Relaxed point defects in InSbO4 (P21/c)

Each is one defect in a periodic cell, named by the atoms that it adds and removes. Nearby atoms may have rearranged, and its site needn't be the most stable one. Unless it was free, the lattice is the bulk crystal's, which may come from another functional.

One interstitial In atom (In13O48Sb12, charge +2, atomic moments summing to 0.9 μB), loosely relaxed in r2SCAN:
73
Lattice="0 9.6028 0 7.8177 4.8014 -5.3008 -9.4456 0 -5.3112" pbc="T T T"
O -0.029 8.398 -9.56
O -0.016 13.408 -9.626
O 1.475 6.008 -8.851
O -1.331 5.737 -8.667
O -1.371 10.485 -8.661
In -2.66 7.199 -7.953
In -2.656 11.998 -7.955
Sb 0.177 4.798 -7.868
Sb 0.131 9.6 -7.804
O 1.788 8.743 -7.255
O -3.942 3.912 -7.249
O -3.98 8.667 -7.242
O 1.733 13.448 -7.202
O -6.792 8.397 -7.059
O 4.761 8.334 -6.98
O 4.743 13.126 -6.987
O -6.679 3.465 -6.939
O -1.043 3.537 -6.924
O -1.054 8.344 -6.893
O -5.267 6.016 -6.358
O 0.406 5.932 -6.252
O -5.298 10.596 -6.284
O 0.414 10.725 -6.22
O -8.191 1.401 -6.092
O 3.387 11.082 -6.059
O -8.008 6.285 -5.956
O -2.351 6.343 -6.031
O 3.347 6.329 -6.042
O -2.363 11.142 -6.034
In -3.438 4.718 -5.386
Sb -6.584 2.036 -5.29
Sb -0.787 2.39 -5.26
In -6.52 4.799 -5.275
In 2.059 4.805 -5.317
Sb -0.788 7.198 -5.258
Sb 4.93 7.205 -5.338
Sb -6.548 7.567 -5.322
In -3.542 9.56 -5.349
In 2.085 9.593 -5.286
Sb 4.929 12.008 -5.333
In 7.677 4.841 -5.249
In 7.623 9.659 -5.227
O -5.086 3.291 -4.654
O 0.793 8.075 -4.553
O 6.495 8.059 -4.566
O 6.5 12.865 -4.559
O 0.759 3.314 -4.545
O -4.938 8.199 -4.521
O 3.722 3.673 -4.372
O -1.999 3.633 -4.272
O -1.996 8.466 -4.294
O 3.734 8.469 -4.344
O 5.186 6.057 -3.703
O 5.172 10.87 -3.665
O -0.629 6.07 -3.614
O -6.454 6.153 -3.648
O -0.603 10.874 -3.608
O -3.387 0.908 -3.417
O -3.441 5.625 -3.436
O 2.346 5.66 -3.352
O 2.403 10.558 -3.4
Sb 3.997 4.804 -2.787
In -4.689 2.417 -2.666
In -4.702 7.181 -2.657
Sb 3.957 9.605 -2.729
In 1.029 2.422 -2.644
Sb -1.843 4.802 -2.644
In 1.007 7.175 -2.628
Sb -1.839 9.6 -2.648
O -0.243 3.966 -1.871
O -0.294 8.683 -1.877
O -1.685 1.132 -1.003
O -1.669 5.959 -1.011

O in place of one Sb atom (In12O49Sb11, charge +1, atomic moments summing to 1.7 μB), loosely relaxed in r2SCAN:
72
Lattice="0 9.6028 0 7.8177 4.8014 -5.3008 -9.4456 0 -5.3112" pbc="T T T"
O 1.24 6.165 -8.909
O -1.105 5.862 -8.816
O -1.393 10.431 -8.672
O 0.104 5.403 -8.391
Sb -5.501 4.814 -7.972
Sb 0.219 9.606 -7.968
In -2.616 12.002 -7.99
In 3.097 7.234 -7.901
In -2.662 7.29 -7.921
O -3.906 3.939 -7.246
O -3.947 8.789 -7.219
O 1.823 8.768 -7.247
O -6.697 3.479 -7.063
O -6.686 8.224 -7.062
O 1.585 13.245 -7.059
O -0.964 8.292 -6.994
O -0.955 3.535 -6.905
O -5.459 10.658 -6.253
O 0.34 10.66 -6.253
O 6.125 5.828 -6.221
O -5.371 5.851 -6.241
O 6.091 10.653 -6.236
O -8.197 1.572 -6.064
O 0.576 6.156 -6.091
O -8.159 6.292 -6.067
O -2.368 6.301 -6.065
O 3.365 6.321 -6.004
O -2.455 11.182 -6.014
O 3.331 11.156 -6.006
Sb -6.604 2.447 -5.385
In -3.691 4.758 -5.303
In 2.054 4.79 -5.293
Sb -6.581 7.188 -5.324
Sb 4.966 7.182 -5.288
Sb -0.878 7.252 -5.262
In 2.072 9.608 -5.31
In -3.764 9.658 -5.285
Sb -0.83 11.967 -5.275
Sb 4.935 12.001 -5.295
O -4.987 3.156 -4.577
O 0.797 3.212 -4.602
O 6.581 8.021 -4.584
O -5.022 8.09 -4.552
O 0.788 8.05 -4.605
O 6.54 12.864 -4.598
O -7.862 8.394 -4.481
O -7.742 3.748 -4.384
O 3.788 3.753 -4.362
O 3.796 8.534 -4.373
O -2.043 8.571 -4.365
O -1.987 3.729 -4.35
O -6.415 6.089 -3.633
O 5.153 6.135 -3.569
O -0.72 6.167 -3.582
O -0.715 10.931 -3.578
O 5.071 10.948 -3.583
O -3.465 5.612 -3.376
O 2.347 5.66 -3.373
O 2.288 10.429 -3.368
O -3.51 0.846 -3.329
In 1.02 2.398 -2.677
In -4.737 7.147 -2.671
In 1.038 7.171 -2.664
Sb 3.896 9.596 -2.663
Sb -1.85 4.797 -2.646
Sb -1.891 9.6 -2.63
O -0.238 3.962 -1.961
O -0.273 8.722 -2.003
O -2.995 3.441 -1.697
O -3.051 8.25 -1.718
In 0.071 9.524 -0.077
In -0.009 4.799 -0.012

O in place of one Sb atom (In12O49Sb11, charge +3), loosely relaxed in r2SCAN:
72
Lattice="0 9.6028 0 7.8177 4.8014 -5.3008 -9.4456 0 -5.3112" pbc="T T T"
O 1.215 6.13 -8.889
O 1.38 10.925 -8.913
O -1.047 5.806 -8.768
O -1.413 10.447 -8.653
O 0.136 5.324 -8.478
Sb -5.513 4.826 -7.976
Sb 0.209 9.589 -7.995
In -2.801 11.898 -8.04
In -2.713 7.34 -7.903
In 3.152 7.279 -7.9
O -3.906 3.937 -7.272
O 1.809 8.771 -7.252
O -3.911 8.915 -7.249
O -6.69 3.47 -7.073
O 0.29 12.714 -7.101
O -6.67 8.223 -7.048
O -0.93 8.254 -7.036
O 1.484 13.161 -7.037
O -5.401 5.825 -6.221
O 6.071 5.788 -6.216
O -5.448 10.677 -6.233
O 0.318 10.674 -6.237
O 6.009 10.657 -6.21
O 0.266 5.79 -6.089
O -2.443 6.362 -6.065
O -2.353 11.366 -6.073
O -8.194 1.554 -5.992
O -8.217 6.384 -6.007
O 3.316 6.357 -6.001
O 3.222 11.215 -6.043
Sb -6.593 2.477 -5.391
In -3.677 4.748 -5.339
Sb -6.574 7.192 -5.324
Sb -0.825 7.189 -5.3
Sb 4.959 7.175 -5.285
In 2.089 9.562 -5.299
In 7.767 9.628 -5.295
In -3.73 9.674 -5.297
Sb 4.851 12.048 -5.326
In 1.932 4.934 -5.197
Sb -0.786 2.37 -5.137
O -4.982 3.156 -4.565
O 6.59 7.997 -4.583
O -5.022 8.106 -4.561
O 0.775 8.074 -4.6
O 6.482 12.86 -4.603
O 0.827 3.215 -4.508
O -7.856 8.465 -4.49
O -7.739 3.774 -4.411
O -1.914 3.799 -4.398
O 3.732 3.826 -4.404
O -2.009 8.595 -4.423
O 3.81 8.557 -4.372
O 4.949 10.986 -3.618
O -0.757 6.23 -3.522
O 5.133 6.16 -3.548
O -0.72 10.939 -3.505
O -3.494 0.878 -3.374
O -3.477 5.514 -3.386
O 2.327 5.709 -3.295
O 2.238 10.407 -3.349
In -4.666 7.076 -2.764
In 1.016 7.231 -2.653
Sb -1.915 9.573 -2.656
In 1.025 2.386 -2.598
Sb -1.828 4.817 -2.63
Sb 3.856 9.611 -2.649
O -0.306 8.727 -1.993
O -0.223 3.992 -1.933
O -3.114 8.249 -1.771
O -2.954 3.425 -1.704
In -0.001 9.513 -0.092

O in place of one Sb atom (In12O49Sb11, charge -1, atomic moments summing to 1.7 μB), loosely relaxed in r2SCAN:
72
Lattice="0 9.6028 0 7.8177 4.8014 -5.3008 -9.4456 0 -5.3112" pbc="T T T"
O 1.194 6.228 -8.881
O 1.374 10.937 -8.898
O -1.137 5.838 -8.767
O -1.407 10.415 -8.674
O 0.073 5.462 -8.283
Sb 0.213 9.613 -7.959
In 3.045 7.162 -7.88
In -2.671 7.285 -7.905
In -2.556 12.055 -7.947
O 1.827 8.758 -7.256
O 2.151 13.693 -7.27
O -3.957 3.928 -7.248
O -3.946 8.794 -7.246
O -6.722 3.454 -7.084
O -6.653 8.186 -7.12
O -0.95 8.272 -7.016
O -1.006 3.435 -6.941
O -5.41 5.806 -6.232
O 6.131 5.825 -6.224
O -5.493 10.619 -6.225
O 0.34 10.627 -6.243
O 6.07 10.629 -6.208
O 0.473 6.045 -6.085
O -8.151 6.257 -6.1
O -8.232 1.596 -6.048
O 3.363 6.337 -5.961
O -2.411 6.352 -6.032
O -2.494 11.091 -5.983
O 3.332 11.147 -6.001
Sb -6.613 2.445 -5.393
In -9.34 9.49 -5.375
Sb -0.871 12 -5.352
In -3.669 4.753 -5.321
In 1.95 4.818 -5.296
Sb -6.594 7.194 -5.339
Sb -0.804 7.214 -5.278
Sb 4.973 7.181 -5.291
In -3.753 9.596 -5.275
In 2.055 9.606 -5.303
Sb 4.926 12.009 -5.275
O -4.991 3.139 -4.575
O 0.773 3.196 -4.619
O -4.942 7.977 -4.634
O 6.589 8.012 -4.579
O -7.759 8.476 -4.564
O 6.54 12.866 -4.584
O 0.74 8.166 -4.517
O -7.725 3.777 -4.402
O 3.769 3.765 -4.373
O -2.022 8.531 -4.357
O 3.819 8.567 -4.389
O -2.015 3.723 -4.321
O 5.136 6.141 -3.559
O -0.741 10.946 -3.602
O 5.068 10.976 -3.557
O -0.728 6.163 -3.542
O -3.486 5.595 -3.368
O 2.323 5.654 -3.376
O 2.296 10.451 -3.36
O -3.522 0.805 -3.307
In 0.973 2.379 -2.692
Sb 3.915 4.807 -2.668
In -4.723 7.14 -2.679
In 1.034 7.186 -2.669
Sb 3.901 9.606 -2.666
Sb -1.866 4.788 -2.639
Sb -1.87 9.589 -2.648
O -0.258 8.735 -1.981
O -0.261 3.942 -1.947
O -3.008 3.426 -1.701
O -2.997 8.219 -1.714
In -0.007 4.804 -0.01

O in place of one Sb atom (In12O49Sb11, charge -3), loosely relaxed in r2SCAN:
72
Lattice="0 9.6028 0 7.8177 4.8014 -5.3008 -9.4456 0 -5.3112" pbc="T T T"
O -1.379 5.854 -8.888
O 1.423 10.913 -8.892
O -1.367 10.424 -8.681
O -0.147 5.675 -8.232
Sb 0.244 9.584 -7.957
In -2.519 12.086 -7.964
In -2.678 7.258 -7.894
In 3.043 12.156 -7.932
In 2.672 6.629 -7.773
O 2.286 4.351 -7.307
O 1.799 8.613 -7.266
O -3.938 8.792 -7.252
O -3.945 3.944 -7.223
O -6.701 3.46 -7.089
O -6.648 8.19 -7.12
O -0.966 8.28 -7.004
O -1 3.45 -6.921
O 0.382 10.633 -6.264
O -5.407 5.809 -6.226
O 6.145 5.837 -6.236
O -5.466 10.625 -6.249
O 6.073 10.613 -6.172
O -8.214 1.607 -6.09
O -8.126 6.216 -6.136
O 0.553 6.063 -5.974
O -2.404 6.33 -6.002
O -2.463 11.075 -6.02
O 3.318 11.195 -6.004
O 3.365 6.391 -5.833
Sb -6.597 2.449 -5.397
In -9.295 9.485 -5.373
In 2.105 9.558 -5.352
Sb -0.867 12 -5.352
In 1.988 4.728 -5.335
Sb -6.604 7.183 -5.327
Sb -0.778 7.195 -5.274
Sb 5.003 7.23 -5.341
In -3.727 9.604 -5.28
Sb 4.947 12.002 -5.275
In -3.728 4.737 -5.237
O -4.943 7.992 -4.67
O 0.779 3.175 -4.619
O 6.573 8.066 -4.57
O 6.554 12.865 -4.592
O -4.998 3.066 -4.512
O 0.706 8.246 -4.48
O -7.804 8.384 -4.528
O -7.728 3.764 -4.402
O 3.807 3.754 -4.361
O -2.013 8.531 -4.359
O 3.844 8.605 -4.39
O -2.005 3.749 -4.324
O -6.744 1.227 -3.8
O 5.111 6.179 -3.565
O -0.709 10.941 -3.62
O -0.75 6.19 -3.496
O 5.095 10.988 -3.545
O 2.31 5.602 -3.373
O 2.319 10.467 -3.389
O -3.431 0.873 -3.346
O -3.507 5.681 -3.332
In 0.988 2.389 -2.7
Sb 3.935 4.82 -2.671
In 1.056 7.172 -2.697
Sb -1.833 9.592 -2.653
Sb 3.91 9.619 -2.673
Sb -1.914 4.797 -2.62
O -0.275 3.946 -1.961
O -0.202 8.762 -1.985
O -3.026 3.452 -1.703
O -2.883 8.185 -1.714
In 0.006 4.799 -0.019

O in place of one Sb atom (In12O49Sb11, charge -5), loosely relaxed in r2SCAN:
72
Lattice="0 9.6028 0 7.8177 4.8014 -5.3008 -9.4456 0 -5.3112" pbc="T T T"
In -1.618 9.602 -10.599
O -1.031 6.023 -8.695
O -1.331 10.484 -8.667
O -2.233 5.065 -8.508
Sb 0.253 9.58 -7.955
In -2.275 12.383 -8.046
In -2.644 7.18 -7.928
In 3.082 12.132 -7.944
In 2.48 6.488 -7.716
O 1.8 8.606 -7.261
O -4.01 3.881 -7.233
O 2.274 4.246 -7.227
O -3.915 8.738 -7.234
O -6.655 8.251 -7.078
O -6.724 3.503 -7.049
O -0.983 8.342 -6.964
O -0.771 3.46 -6.827
O -5.327 10.746 -6.417
O 6.138 5.837 -6.196
O -5.39 5.87 -6.249
O 0.408 10.607 -6.233
O 6.108 10.602 -6.225
O -8.129 1.6 -6.075
O 0.572 6.105 -6.11
O -8.094 6.2 -6.125
O -2.434 11.149 -6.051
O -2.386 6.357 -5.964
O 3.346 11.161 -6.024
O 3.346 6.371 -5.854
Sb -6.478 2.442 -5.358
In 2.116 9.554 -5.356
In 1.936 4.726 -5.297
In -3.692 4.778 -5.279
Sb -6.6 7.212 -5.305
Sb -0.75 7.215 -5.297
Sb 4.974 7.227 -5.347
In -3.75 9.704 -5.274
Sb -0.834 11.963 -5.305
Sb 4.962 11.967 -5.277
In -9.271 0.034 -5.227
O -4.937 8.029 -4.66
O 6.619 12.743 -4.731
O 0.817 3.14 -4.558
O -4.946 3.286 -4.569
O 6.559 8.056 -4.576
O 0.74 8.224 -4.466
O -7.878 8.318 -4.469
O -7.72 3.738 -4.367
O 3.828 3.747 -4.358
O -1.979 8.553 -4.351
O 3.821 8.597 -4.415
O -1.961 3.751 -4.325
O -6.337 1.102 -4.034
O -6.371 6.116 -3.582
O -0.686 10.937 -3.575
O 5.153 10.909 -3.633
O -0.691 6.168 -3.539
O 4.932 6.295 -3.545
O 2.256 5.594 -3.363
O 2.359 10.464 -3.403
O -3.422 0.862 -3.296
O -3.446 5.702 -3.342
In 1.041 2.371 -2.65
Sb 3.91 4.83 -2.666
Sb 3.976 9.616 -2.704
Sb -1.879 4.779 -2.629
In 1.04 7.21 -2.643
Sb -1.821 9.583 -2.622
O -0.243 3.935 -1.946
O -0.168 8.822 -1.918
O -3 3.464 -1.694
O -2.871 8.166 -1.718

O in place of one Sb atom (In12O49Sb11, charge +2, atomic moments summing to 0.8 μB), loosely relaxed in r2SCAN:
72
Lattice="0 9.6028 0 7.8177 4.8014 -5.3008 -9.4456 0 -5.3112" pbc="T T T"
O 1.192 6.226 -8.861
O 1.373 10.927 -8.899
O -1.129 5.859 -8.799
O -1.409 10.45 -8.653
O 0.08 5.425 -8.394
Sb -5.506 4.818 -7.961
Sb 0.203 9.598 -7.958
In -2.789 11.895 -8.031
In 3.078 7.231 -7.896
In -2.674 7.284 -7.929
O -3.884 3.947 -7.275
O 1.83 8.791 -7.257
O -3.894 8.877 -7.262
O -6.68 3.459 -7.057
O -6.654 8.181 -7.067
O 0.031 12.886 -7.071
O 4.686 13.076 -7.055
O 1.316 13.229 -7.061
O -0.965 8.268 -7.015
O -5.379 5.823 -6.212
O 6.095 5.807 -6.217
O 0.292 10.56 -6.172
O -5.456 10.656 -6.25
O 6.035 10.655 -6.234
O 0.552 6.109 -6.127
O -2.365 6.283 -6.076
O -2.38 11.347 -6.056
O -8.2 1.565 -6.007
O -8.194 6.338 -6.026
O 3.345 6.299 -6.009
O 3.238 11.222 -6.03
Sb -6.601 2.451 -5.362
In -3.676 4.732 -5.315
Sb -6.575 7.182 -5.323
Sb -0.874 7.247 -5.274
Sb 4.956 7.174 -5.297
In 2.087 9.586 -5.305
In 7.784 9.615 -5.3
In -3.735 9.695 -5.309
Sb 4.878 12.026 -5.339
In 2.026 4.812 -5.227
Sb -0.747 11.964 -5.205
O -4.961 3.137 -4.585
O 0.797 8.024 -4.606
O 6.579 8.006 -4.601
O -5.015 8.101 -4.562
O 6.498 12.846 -4.607
O 0.856 3.196 -4.508
O -7.871 8.409 -4.488
O -7.732 3.791 -4.396
O -1.881 3.805 -4.427
O 3.771 3.791 -4.38
O 3.798 8.537 -4.387
O -2.025 8.615 -4.408
O 5.136 6.149 -3.56
O -0.752 6.214 -3.557
O 4.968 10.958 -3.628
O -0.729 10.958 -3.522
O -3.507 0.867 -3.364
O -3.484 5.554 -3.376
O 2.336 5.676 -3.323
O 2.238 10.375 -3.339
In -4.738 7.116 -2.72
Sb 3.869 9.58 -2.655
In 1.022 2.378 -2.6
Sb -1.844 4.801 -2.649
In 1.014 7.187 -2.642
Sb -1.912 9.598 -2.638
O -0.225 3.999 -1.955
O -0.31 8.717 -1.985
O -2.981 3.413 -1.723
In 0.019 9.534 -0.054

O in place of one Sb atom (In12O49Sb11, charge -2, atomic moments summing to 0.9 μB), loosely relaxed in r2SCAN:
72
Lattice="0 9.6028 0 7.8177 4.8014 -5.3008 -9.4456 0 -5.3112" pbc="T T T"
O 1.096 6.138 -8.97
O 1.408 10.933 -8.899
O -1.262 5.773 -8.761
O -1.376 10.434 -8.681
O -0.04 5.443 -8.233
Sb 0.239 9.606 -7.961
In -2.536 12.083 -7.955
In -2.688 7.264 -7.885
In 3.036 12.146 -7.935
In 2.784 6.782 -7.778
O 2.239 4.328 -7.317
O 1.812 8.674 -7.262
O -3.964 3.928 -7.212
O -3.947 8.796 -7.246
O -6.723 3.462 -7.08
O -6.657 8.187 -7.13
O 4.779 8.244 -6.995
O -0.964 8.276 -7.019
O -1.018 3.462 -6.914
O 0.367 10.639 -6.255
O -5.407 5.813 -6.232
O -5.493 10.623 -6.241
O 6.08 10.628 -6.193
O -8.233 1.607 -6.06
O 0.571 6.129 -6.094
O -8.129 6.222 -6.13
O -2.396 6.318 -6.019
O -2.471 11.076 -6.014
O 3.323 11.197 -6.007
O 3.389 6.356 -5.847
Sb -6.613 2.45 -5.393
In 2.003 4.72 -5.35
In -9.324 9.493 -5.388
Sb -6.6 7.191 -5.338
Sb -0.81 7.215 -5.283
Sb 5.008 7.223 -5.32
In -3.746 9.618 -5.278
In 2.099 9.587 -5.345
Sb -0.878 12.004 -5.348
Sb 4.947 12.004 -5.276
In -3.733 4.738 -5.244
O -4.95 8.003 -4.667
O 0.754 3.21 -4.609
O 6.607 8.028 -4.561
O -7.804 8.417 -4.564
O 6.548 12.878 -4.584
O -5.012 3.064 -4.51
O 0.744 8.169 -4.528
O 3.797 3.741 -4.353
O -7.728 3.778 -4.404
O -2.013 8.536 -4.363
O 3.842 8.595 -4.389
O -2.035 3.728 -4.314
O -0.724 6.151 -3.559
O 5.135 6.156 -3.562
O -0.704 10.934 -3.622
O 5.09 10.978 -3.554
O 2.313 5.607 -3.395
O 2.301 10.462 -3.382
O -3.437 0.866 -3.342
O -3.501 5.684 -3.343
In 0.978 2.395 -2.696
Sb 3.927 4.813 -2.67
In 1.049 7.156 -2.693
Sb -1.837 9.594 -2.652
Sb 3.901 9.617 -2.673
Sb -1.917 4.792 -2.628
O -0.289 3.942 -1.952
O -0.213 8.742 -2.002
O -2.907 8.209 -1.707
O -1.656 1.041 -0.934
In -0.001 4.805 -0.016

O in place of one Sb atom (In12O49Sb11, charge -4, atomic moments summing to 0.9 μB), loosely relaxed in r2SCAN:
72
Lattice="0 9.6028 0 7.8177 4.8014 -5.3008 -9.4456 0 -5.3112" pbc="T T T"
O -1.071 6.09 -8.831
O -1.347 10.433 -8.682
O -2.007 5.157 -8.375
Sb 0.258 9.576 -7.958
In -2.47 12.13 -7.987
In -2.715 7.274 -7.851
In 3.068 12.128 -7.925
In 2.508 6.506 -7.726
O 1.804 8.604 -7.264
O -3.959 3.922 -7.238
O 2.271 4.256 -7.232
O -3.952 8.789 -7.21
O -6.715 3.499 -7.054
O -6.668 8.262 -7.076
O -0.982 8.324 -6.979
O 4.839 8.287 -6.967
O -0.928 3.406 -6.904
O -5.346 10.75 -6.398
O -5.374 5.878 -6.267
O 6.171 5.834 -6.205
O 0.407 10.619 -6.249
O 6.141 10.638 -6.208
O -8.146 1.594 -6.094
O 0.528 6.078 -6.135
O -8.091 6.205 -6.129
O -2.407 6.382 -5.953
O -2.449 11.08 -6.011
O 3.371 11.155 -6.014
O 3.363 6.386 -5.848
Sb -6.495 2.44 -5.357
In 2.135 9.545 -5.37
In 1.944 4.748 -5.304
In -9.411 4.775 -5.322
In -3.698 4.779 -5.256
Sb -6.591 7.199 -5.311
Sb -0.751 7.215 -5.29
Sb 5.004 7.221 -5.342
In -9.227 9.536 -5.33
Sb -0.85 11.975 -5.326
Sb 4.977 11.999 -5.287
In -3.784 9.687 -5.229
O 0.791 3.169 -4.591
O -4.942 3.257 -4.573
O -4.935 8.012 -4.649
O 6.585 12.847 -4.641
O 6.583 8.047 -4.545
O 0.764 8.205 -4.489
O -7.842 8.328 -4.468
O -7.718 3.736 -4.375
O 3.81 3.733 -4.352
O 3.844 8.585 -4.383
O -1.966 3.758 -4.325
O -1.977 8.554 -4.35
O -6.416 1.133 -3.99
O -6.371 6.104 -3.592
O 5.047 6.215 -3.563
O -0.683 10.943 -3.591
O 5.159 10.94 -3.609
O -0.682 6.166 -3.539
O 2.299 5.613 -3.375
O 2.35 10.477 -3.423
O -3.426 0.877 -3.286
O -3.446 5.708 -3.328
In 1.038 2.387 -2.677
Sb 3.927 4.813 -2.667
In 1.06 7.191 -2.664
Sb 3.94 9.637 -2.694
Sb -1.873 4.796 -2.624
Sb -1.82 9.595 -2.638
O -0.239 3.941 -1.955
O -0.179 8.78 -1.961
O -2.87 8.187 -1.714

O in place of one In atom (In11O49Sb12, charge +1, atomic moments summing to 1.7 μB), loosely relaxed in r2SCAN:
72
Lattice="0 9.6028 0 7.8177 4.8014 -5.3008 -9.4456 0 -5.3112" pbc="T T T"
O -1.305 5.498 -10.299
O -1.252 5.81 -8.941
O 1.414 6.14 -8.886
O 1.402 10.906 -8.9
O -1.387 10.415 -8.678
In -2.633 12.011 -8.056
Sb 0.342 4.699 -7.984
Sb 0.223 9.596 -7.957
In 3.123 7.211 -7.907
In -2.748 7.31 -7.949
O -3.951 3.909 -7.279
O 1.808 8.74 -7.236
O -3.957 8.834 -7.227
O 1.915 13.523 -7.222
O -0.963 3.494 -7.071
O -6.777 3.346 -6.984
O -6.687 8.205 -7.041
O -0.957 8.243 -7.042
O 4.782 8.291 -6.998
O 0.345 5.838 -6.32
O 0.332 10.65 -6.256
O -5.424 5.78 -6.241
O -5.511 10.622 -6.197
O -2.392 6.32 -6.126
O -2.449 11.18 -6.069
O -8.159 6.322 -6.012
O 3.29 6.384 -5.964
O 3.324 11.131 -6.005
O -8.325 1.535 -5.79
In -3.655 4.8 -5.347
In 2.056 4.799 -5.291
Sb -6.563 7.181 -5.309
Sb -0.821 7.191 -5.324
Sb 4.939 7.189 -5.301
In -3.694 9.609 -5.284
In 2.051 9.586 -5.294
Sb -0.844 11.985 -5.339
Sb 4.932 11.981 -5.32
Sb -6.475 2.453 -5.241
O 6.53 12.847 -4.687
O 0.764 3.231 -4.648
O -4.88 3.25 -4.565
O -4.92 7.984 -4.631
O 0.789 8.016 -4.582
O 6.539 8.06 -4.589
O -7.712 3.728 -4.372
O -1.98 3.718 -4.379
O 3.753 3.725 -4.355
O -1.983 8.531 -4.372
O 3.769 8.56 -4.352
O -7.656 8.486 -4.313
O -0.668 6.094 -3.638
O 5.05 6.169 -3.557
O -0.686 10.909 -3.613
O 5.023 10.955 -3.574
O -3.474 0.841 -3.367
O -3.424 5.634 -3.408
O 2.263 5.569 -3.32
O 2.218 10.419 -3.3
In 0.975 2.402 -2.714
Sb -1.847 4.778 -2.668
Sb 3.903 4.774 -2.659
In -4.693 7.146 -2.677
In 1.02 7.158 -2.626
Sb -1.884 9.609 -2.608
Sb 3.865 9.606 -2.642
O -0.239 3.92 -1.944
O -0.273 8.709 -1.938
O -3.028 8.232 -1.725
O -1.772 1.137 -1.022
O -1.71 5.834 -0.972
In -0.009 4.809 -0.012

O in place of one In atom (In11O49Sb12, charge -1), loosely relaxed in r2SCAN:
72
Lattice="0 9.6028 0 7.8177 4.8014 -5.3008 -9.4456 0 -5.3112" pbc="T T T"
O 0.063 8.549 -9.652
O 0.149 13.199 -9.539
O 1.389 6.16 -8.913
O -1.374 10.483 -8.673
O -1.432 5.57 -8.62
Sb 0.188 4.819 -8.025
In -2.6 7.141 -8.025
In 3.062 7.218 -7.974
Sb -5.504 9.615 -7.968
Sb 0.221 9.607 -7.963
In -2.543 12.099 -7.979
O -3.877 3.99 -7.315
O -3.888 8.757 -7.315
O 1.813 13.597 -7.251
O 1.781 8.723 -7.207
O -6.662 3.472 -7.063
O -6.681 8.248 -7.046
O -0.971 8.308 -6.978
O 4.711 8.348 -7.017
O 4.762 13.095 -7.005
O -0.922 3.485 -6.948
O -5.397 5.866 -6.273
O 6.056 10.648 -6.26
O -5.348 10.663 -6.277
O 0.374 10.679 -6.258
O 0.351 5.895 -6.226
O -8.154 1.56 -6.001
O -8.145 6.313 -6.033
O -2.45 6.414 -5.983
O 3.3 6.391 -6.011
O -2.392 11.165 -6.029
O 3.272 11.171 -6.046
In -3.644 9.575 -5.366
Sb -6.588 2.386 -5.334
In -3.701 4.816 -5.326
In 2.037 4.801 -5.322
Sb -6.573 7.219 -5.296
Sb -0.821 7.214 -5.286
Sb 4.934 7.225 -5.335
In 2.045 9.599 -5.287
In 7.809 9.6 -5.299
Sb -0.793 11.996 -5.29
Sb 4.875 11.974 -5.349
O 6.729 12.68 -4.847
O -4.985 3.266 -4.63
O -4.914 8.025 -4.648
O 6.503 8.105 -4.596
O 0.803 3.219 -4.543
O 0.738 8.116 -4.483
O 3.842 3.785 -4.409
O 3.783 8.594 -4.383
O -1.995 3.719 -4.349
O -1.984 8.552 -4.296
O -6.365 6.063 -3.627
O -0.679 6.155 -3.57
O 5.045 6.181 -3.615
O -0.641 10.863 -3.608
O 5.152 11.034 -3.615
O -3.513 0.868 -3.427
O 2.306 5.63 -3.392
O -3.449 5.682 -3.388
O 2.364 10.497 -3.377
Sb -1.875 4.803 -2.662
Sb 3.924 4.821 -2.669
In -4.759 7.235 -2.692
In 0.991 2.358 -2.568
In 1.074 7.155 -2.628
Sb -1.942 9.692 -2.621
O -0.264 3.979 -1.953
O -0.375 8.638 -1.718
O -1.756 1.273 -1.126
O -0.401 8.94 -0.308

O in place of one In atom (In11O49Sb12, charge -3), loosely relaxed in r2SCAN:
72
Lattice="0 9.6028 0 7.8177 4.8014 -5.3008 -9.4456 0 -5.3112" pbc="T T T"
O 1.331 6.238 -8.828
O 1.376 10.979 -8.825
O -1.399 10.448 -8.637
O -1.469 5.539 -8.509
Sb 0.184 4.808 -8.013
In -2.616 7.136 -8.006
In -2.582 12.143 -8.047
In 3.039 7.209 -7.912
Sb -5.469 9.591 -7.944
Sb 0.209 9.623 -7.921
In 3.069 12.022 -7.925
O -3.834 8.764 -7.273
O -3.924 3.997 -7.239
O 1.844 8.823 -7.221
O 1.818 13.604 -7.234
O -6.493 8.119 -7.065
O -6.678 3.428 -7.045
O -0.871 3.381 -7.017
O -0.913 8.221 -7.024
O 4.751 13.033 -7.003
O 6.003 5.924 -6.289
O -5.463 5.789 -6.176
O 0.277 5.782 -6.18
O -5.429 10.591 -6.193
O 0.295 10.598 -6.156
O 6.072 10.617 -6.222
O -8.171 6.383 -6.015
O -2.488 6.432 -5.952
O 3.262 6.372 -5.967
O -2.47 11.228 -6.028
O 3.324 11.167 -5.981
O -8.239 1.723 -5.816
Sb -6.577 2.422 -5.304
Sb -0.851 2.408 -5.283
In -9.429 4.793 -5.31
In -3.721 4.831 -5.286
In 1.982 4.763 -5.256
Sb -6.565 7.231 -5.27
Sb -0.833 7.191 -5.284
Sb 4.921 7.182 -5.303
In -3.658 9.588 -5.335
Sb 4.941 12.003 -5.253
In 2.048 9.615 -5.239
O 0.838 7.953 -4.661
O -4.943 3.223 -4.589
O -4.877 7.974 -4.61
O 6.503 8.08 -4.585
O 6.52 12.829 -4.645
O 0.784 3.128 -4.514
O -1.968 3.827 -4.399
O 3.753 3.775 -4.365
O -7.667 3.859 -4.351
O -1.949 8.612 -4.369
O 3.78 8.562 -4.371
O -7.62 8.551 -4.346
O -0.917 11.04 -3.55
O -0.7 6.18 -3.543
O 4.998 6.196 -3.541
O 5.112 10.937 -3.539
O -3.614 0.791 -3.363
O 2.464 10.563 -3.383
O -3.473 5.645 -3.328
O 2.262 5.629 -3.333
Sb -1.856 4.802 -2.633
Sb 3.882 4.79 -2.632
In 1.092 7.255 -2.642
Sb -1.998 9.657 -2.59
In 0.882 2.135 -2.488
O 0.728 9.398 -2.397
O -0.252 3.939 -1.949
O -0.488 8.643 -1.891
O -3.055 3.464 -1.729
